Relaxed structures: Fm-3m NiSi2(110) on F-43m AlP(110)

1 cell of NiSi2(110) on 1 of AlP(110), with [1-10] along [1-10]; the film is strained by +1.7% and +1.7% in the plane and −0.9% along its normal. The learned potential PET-MAD placed the film on the substrate, for up to three pairs of terminations. DFT then relaxed up to 6 Å on each side of the interface, with the rest of the substrate held and the rest of the film rigid, and the same atoms of each slab alone.

The interface (10 Al, 7 Ni, 10 P and 14 Si atoms), relaxed in r2SCAN+rVV10:
41
Lattice="3.8633 0 0 0 5.4636 0 0 0 44.8" pbc="T T F"
P 3.858 1.223 7.023
Al 1.927 2.326 7.631
Al 3.863 0.003 9.046
P 1.93 4.099 9.14
P 0 1.342 11.039
Al 1.933 2.717 11.078
Al 0 0 12.985
P 1.932 4.098 12.985
P 0 1.366 14.917
Al 1.932 2.732 14.917
Al 0 0 16.849
P 1.932 4.098 16.849
P 0 1.366 18.78
Al 1.932 2.732 18.78
Al 3.862 0.004 20.714
P 1.931 4.107 20.705
P 3.862 1.38 22.636
Al 1.93 2.73 22.616
P 1.929 4.165 24.522
Al 3.86 0.165 24.659
Si 1.927 2.945 26.479
Si 1.927 0.418 26.673
Ni 3.859 1.576 26.667
Si 3.858 3.025 28.395
Ni 1.927 4.354 28.407
Si 3.858 0.245 28.49
Si 1.926 0.295 30.285
Ni 3.857 1.659 30.334
Si 1.926 2.998 30.286
Si 3.859 0.273 32.177
Si 3.856 3.04 32.176
Ni 1.926 4.388 32.177
Si 1.927 0.328 34.033
Ni 3.858 1.658 34.046
Si 1.927 2.988 34.034
Ni 1.928 4.392 35.81
Si 3.86 0.266 35.966
Si 3.86 3.055 35.964
Ni 3.862 1.662 37.721
Si 1.932 0.225 37.837
Si 1.931 3.097 37.834

The strained slab of Fm-3m NiSi2(110) alone (7 Ni and 14 Si atoms), relaxed in r2SCAN+rVV10:
21
Lattice="3.8633 0 0 0 5.4636 0 0 0 25.6" pbc="T T F"
Si 1.926 0.248 7.148
Si 1.926 3.107 7.148
Ni 3.857 1.677 7.241
Si 3.857 0.281 8.999
Si 3.857 3.073 8.999
Ni 1.925 4.409 9.158
Si 1.924 0.341 10.935
Ni 3.856 1.676 10.919
Si 1.924 3.012 10.934
Si 3.856 0.293 12.803
Si 3.854 3.059 12.802
Ni 1.923 4.407 12.802
Si 1.924 0.347 14.659
Ni 3.855 1.677 14.672
Si 1.924 3.007 14.66
Ni 1.926 4.411 16.436
Si 3.857 0.285 16.592
Si 3.858 3.074 16.59
Ni 3.859 1.681 18.347
Si 1.929 0.244 18.462
Si 1.928 3.116 18.46
